Relaxed structures from a DFT study of an O vacancy near the interface of amorphous Al2O3 on amorphous InGaZnO4

They can include metastable forms and reference structures, such as a clean host or a free molecule. Learned potentials proposed many of the starting structures, and made any amorphous part.

A reaction's end (Al52Ga20H2In20O157Zn20, charge +2), relaxed in HSE06:
271
Lattice="11 0 0 0 11 0 0 0 25.6374" pbc="T T T"
O 7.583 9.473 0.223
O 0.268 9.914 0.235
Ga 8.311 3.762 0.302
In 2.601 3.957 0.488
O 5.69 7.194 0.617
Zn 6.949 0.243 0.68
Zn 3.562 0.547 0.677
In 9.41 9.083 1.042
Ga 5.696 5.316 1.056
O 8.989 5.334 1.075
In 3.583 7.523 1.068
O 1.4 7.718 1.129
O 5.862 3.244 1.164
In 10.96 6.143 1.153
O 3.845 5.398 1.309
O 3.08 2.214 1.641
O 9.093 2.688 1.61
Zn -0.001 2.899 1.615
O 3.327 9.834 1.617
O 0.405 0.969 1.732
Zn 1.45 9.649 1.829
O 0.918 4.487 2.187
O 5.811 0.301 2.344
O 9.628 7.555 2.524
O 8.773 10.602 2.454
Ga 5.778 2.129 2.55
O 6.376 5.597 2.851
Zn 8.432 5.82 2.91
Ga 10.339 0.321 3.056
O 4.283 7.72 3.077
Ga 2.833 2.035 3.432
Zn 8.821 2.894 3.498
O 0.366 9.742 3.482
In 4.242 9.901 3.492
O 1.014 6.727 3.719
O 7.129 2.101 3.81
O 4.582 2.705 3.866
Zn 4.956 4.715 3.934
Ga 1.325 4.888 3.966
Ga 10.706 7.998 3.959
In 7.342 10.933 4.094
O 2.902 0.389 4.203
Zn 2.837 7.137 4.216
O 9.283 4.572 4.265
In 5.999 7.355 4.278
O 1.636 3.026 4.361
O 10.085 1.475 4.47
O 5.989 9.416 4.453
O 3.183 5.214 4.571
O 7.875 6.942 5.004
Zn 1.556 10.201 5.007
O 2.909 8.84 5.108
Ga 5.713 2.451 5.456
O 6.133 4.264 5.513
O 8.696 10.077 5.476
Zn 0.099 2.962 5.628
O 10.605 8.144 5.765
O 6.605 0.943 5.931
O 0.82 4.908 5.891
In 8.198 5.044 5.931
O 5.065 6.864 6.135
In 9.722 0.549 6.436
In 2.763 4.05 6.352
In 8.614 8.254 6.548
O 4.144 2.351 6.557
Zn 0.228 6.534 6.705
O 0.758 10.747 6.705
In 3.808 8.278 6.886
Zn 2.741 0.958 6.984
O 9.731 2.597 7.04
O 1.481 2.52 7.139
O 4.162 10.401 7.223
Zn 5.587 5.372 7.345
O 9.334 6.342 7.375
O 1.691 7.685 7.602
In 6.334 10.85 7.611
O 7.398 4.433 7.766
O 7.044 8.879 7.82
Ga 0.752 9.287 7.85
O 3.948 4.497 8.016
O 8.403 0.441 8.129
In 8.059 2.564 8.457
Ga 4.369 2.711 8.514
O 6.046 1.877 8.635
In 0.212 3.011 8.734
O 10.087 9.084 8.664
Zn 8.498 5.527 8.999
O 4.155 8.338 8.981
O 3.278 1.177 9.052
Ga 3.807 10.246 9.069
O 5.885 6.082 9.286
O 1.925 9.795 9.272
In 6.241 8.104 9.548
O 9.405 3.807 9.607
Zn 2.218 7.629 9.57
O 10.878 1.185 9.693
O 5.552 10.384 9.866
In 9.322 10.901 9.94
O 1.615 3.883 9.969
Zn 1.607 0.525 10.082
Ga 9.926 7.915 10.147
O 8.265 7.054 10.257
O 4.488 3.394 10.374
Ga 4.658 5.263 10.364
O 0.439 6.947 10.373
Zn 6.106 1.354 10.526
O 8.055 1.485 10.608
O 3.198 6.428 10.746
Ga 2.805 3.004 11.141
O 9.698 9.378 11.322
In 1.119 5.331 11.521
In 9.246 2.852 11.604
O 2.157 1.384 11.695
O 3.193 9.246 11.787
Zn 4.803 10.303 11.845
Zn 7.479 6.259 12.03
Ga 4.18 7.537 11.958
O 5.388 5.907 12.062
O 5.784 8.57 12.081
O 5.284 1.09 12.233
O 10.919 3.73 12.25
O 8.012 4.428 12.411
O 2.74 4.252 12.453
O 10.088 1.182 12.887
Ga 0.942 1.263 13.072
Ga 9.751 8.917 13.114
H 5.504 3.693 13.175
O 8.206 7.788 13.241
Ga 2.211 9.129 13.346
Zn 3.908 5.3 13.429
O 0.517 8.26 13.431
O 3.297 7.272 13.537
O 0.662 5.615 13.629
H 5.072 3.427 13.733
Ga 6.167 1.229 13.774
Ga 6.634 8.588 13.806
O 7.655 2.248 14.023
Al 0.176 3.989 14.02
O 1.506 10.757 13.958
Al 8.021 4.011 14.095
O 1.119 2.547 14.326
O 6.456 10.386 14.303
O 9.498 9.929 14.601
Al 0.656 6.964 14.66
O 9.586 3.816 14.844
In 9.368 1.048 14.883
O 7.423 5.465 14.979
O 3.088 9.203 15.072
O 5.757 7.644 15.243
O 4.165 5.683 15.352
Al 3.643 7.516 15.376
O 5.396 1.434 15.488
O 10.188 7.217 15.574
Al 1.97 10.428 15.705
O 1.992 6.746 15.753
O 3.125 3.413 15.861
Al 5.845 5.737 15.857
Al 8.625 6.476 16.025
Al 6.285 10.975 16.024
Al 1.458 2.514 16.099
O 0.727 4.261 16.133
Al 9.839 8.961 16.056
Al 2.454 5.035 16.156
O 2.3 0.998 16.335
O 7.979 0.278 16.376
O 8.198 8.227 16.361
O 0.469 9.651 16.397
O 10.596 1.884 16.454
Al 4.616 2.741 16.469
Al 9.921 3.591 16.693
O 5.818 4.074 16.66
O 5.523 9.693 16.877
Al 6.544 8.2 16.976
O 8.956 5.133 17.139
O 8.148 2.802 17.249
O 6.696 6.369 17.341
O 3.958 7.628 17.308
Al 7.332 4.303 17.591
O 2.734 10.13 17.672
Al 7.993 1.191 17.886
O 2.566 5.201 17.907
Al 4.174 9.262 17.909
O 4.313 1.95 17.982
O 1.575 2.578 18.092
Al 0.987 9.573 18.115
Al 2.654 1.039 18.185
Al 2.747 6.86 18.395
O 10.358 3.513 18.519
O 6.503 0.531 18.593
O 1.396 7.939 18.585
O 10.215 9.092 18.605
Al 10.949 1.802 18.72
Al 1.19 4.301 18.684
O 6.775 8.452 18.74
O 0.916 0.207 18.852
O 9.394 0.846 18.854
O 0.147 5.74 18.898
Al 9.493 5.036 19.246
Al 7.241 6.745 19.176
O 7.492 4.733 19.302
O 8.975 6.809 19.331
Al 10.719 7.426 19.302
Al 5.141 1.484 19.503
O 4.574 9.309 19.656
Al 9.516 10.298 19.698
Al 6.402 9.922 19.822
O 3.38 0.831 19.899
O 3.492 6.732 19.988
O 1.9 4.252 20.38
O 5.974 6.356 20.355
O 0.504 1.915 20.484
O 6.026 2.781 20.459
O 8.014 10.169 20.512
Al 1.003 0.191 20.756
Al 6.168 4.597 20.807
Al 4.885 7.734 20.786
O 5.621 0.327 20.87
O 2.069 9.738 20.854
O 9.798 4.695 20.964
O 0.128 7.456 21.024
Al 3.768 10.412 20.983
Al 2.979 5.471 21.102
O 10.469 10.376 21.12
Al 1.334 3.006 21.515
O 6.246 8.761 21.454
O 4.403 4.548 21.645
Al 6.635 1.646 21.832
Al 0.088 5.773 21.844
Al 1.672 8.17 21.794
O 3.646 8.297 22.01
Al 7.619 9.617 22.15
O 1.861 6.296 22.184
O 8.288 2.343 22.26
O 7.206 4.85 22.305
Al 8.889 4.199 22.41
O 2.717 2.45 22.522
O 1.03 0.46 22.557
O 0.477 3.998 22.657
O 3.896 10.944 22.762
Al 4.172 3.351 22.927
Al 10.628 10.242 22.902
O 7.013 0.102 23.009
O 9.081 9.077 23.002
O 5.63 2.374 23.131
O 9.8 5.935 23.1
Al 2.495 0.849 23.325
O 0.78 8.854 23.288
O 5.052 6.474 23.539
Al 4.165 7.937 23.64
Al 6.592 5.771 23.701
Al 5.376 10.853 23.745
Al 9.297 7.46 23.769
Al 8.727 1.732 23.879
O 10.014 0.538 24.19
O 9.336 3.546 24.207
O 7.596 7.171 24.187
O 5.383 9.145 24.243
Al 0.118 3.938 24.343
O 4.089 3.483 24.686
O 2.848 8.06 24.772
O 2.159 0.526 24.977
Al 5.738 2.65 25.023
Al 1.056 8.396 25.02
O 6.704 4.626 25.091
O 5.217 0.819 25.238
O 7.522 1.966 25.181
O 1.019 5.138 25.232
O 10.282 7.662 25.233
Al 6.571 8.228 25.186
O 0.6 2.573 25.338
Al 0.452 0.747 25.499
